Relaxed point defects in K2PbSi3O9 (P63/m)

Each is one defect in a periodic cell, named by the atoms that it adds and removes. Nearby atoms may have rearranged, and its site needn't be the most stable one. Unless it was free, the lattice is the bulk crystal's, which may come from another functional.

One O vacancy (K12O53Pb6Si18), relaxed in r2SCAN:
89
Lattice="0 0 10.1948 10.4435 6.0296 0 -10.4435 6.0296 0" pbc="T T T"
Pb 0.204 0.208 0.251
K -0.024 4.198 0.528
K 3.488 10.038 0.477
K -3.37 10.09 0.573
O -2.678 4.301 1.142
O 4.306 4.468 1.095
O -2.519 7.501 1.146
O 4.525 7.561 1.127
O -5.182 5.932 1.247
O 0.901 10.33 1.19
O 1.747 6.107 1.276
O 8.671 6.123 1.311
O 2.315 2.903 2.045
O -5.592 8.327 2.337
Si 1.735 1.395 2.387
Si 3.832 3.594 2.352
O -7.425 6.426 2.435
Si -5.77 6.71 2.511
Si -1.708 7.595 2.531
O -1.046 9.106 2.527
Si -3.03 3.681 2.586
O -0.458 6.529 2.551
Si 1.185 6.726 2.644
Si 5.24 7.603 2.565
Si 0.502 9.665 2.58
O -2.042 2.361 2.726
O -4.565 3.096 2.678
O 6.495 6.553 2.653
Si 8.141 6.764 2.666
O 1.463 8.33 2.761
O 0.824 1.436 3.687
O 3.976 4.226 3.817
O -2.669 4.574 3.865
O 4.3 7.465 3.86
O -2.577 7.573 3.88
O 0.791 10.473 3.945
O 1.588 5.983 4.015
O -5.364 6.223 3.988
O 8.582 6.089 4.062
K 6.875 4.007 4.507
K -0.123 3.932 4.595
K 3.46 10.013 4.555
Pb 3.452 5.946 5.074
Pb -3.502 6.104 5.106
Pb -0.033 12.018 5.152
K -6.868 8.041 5.671
K 6.983 7.999 5.691
K 0.035 8.067 5.669
O 5.342 5.772 6.12
O -4.371 4.526 6.241
O -8.636 6.018 6.232
O -0.812 1.543 6.35
O -1.727 6.073 6.305
O 2.668 7.541 6.306
O -4.159 7.801 6.271
O 2.673 4.481 6.374
O -0.963 10.529 6.376
O -1.452 3.701 7.515
O -6.477 5.503 7.523
O 0.457 5.511 7.522
O 2.036 9.735 7.549
O 1.078 2.941 7.609
Si -5.235 4.437 7.596
Si -8.128 5.331 7.608
Si -1.185 5.314 7.608
Si 5.75 5.291 7.611
Si 3.001 8.39 7.624
O 4.545 8.953 7.567
Si -0.463 2.377 7.686
Si 1.708 4.461 7.652
O 7.384 5.551 7.704
Si -3.877 8.418 7.733
O 5.523 3.676 7.82
Si -1.734 10.593 7.792
O -2.375 9.053 7.949
O 5.137 6.105 8.846
O -4.431 4.483 8.986
O -1.604 5.9 9.049
O -8.53 6.005 8.996
O -4.289 7.501 8.983
O 2.627 7.728 9.049
O -0.764 1.774 9.134
O 2.412 4.573 9.092
O -0.869 10.843 9.111
K 3.607 2.107 9.49
K 7.015 7.982 9.662
K -0.037 8.243 9.656
Pb -3.438 5.953 10.184
Pb 3.457 6.099 10.172
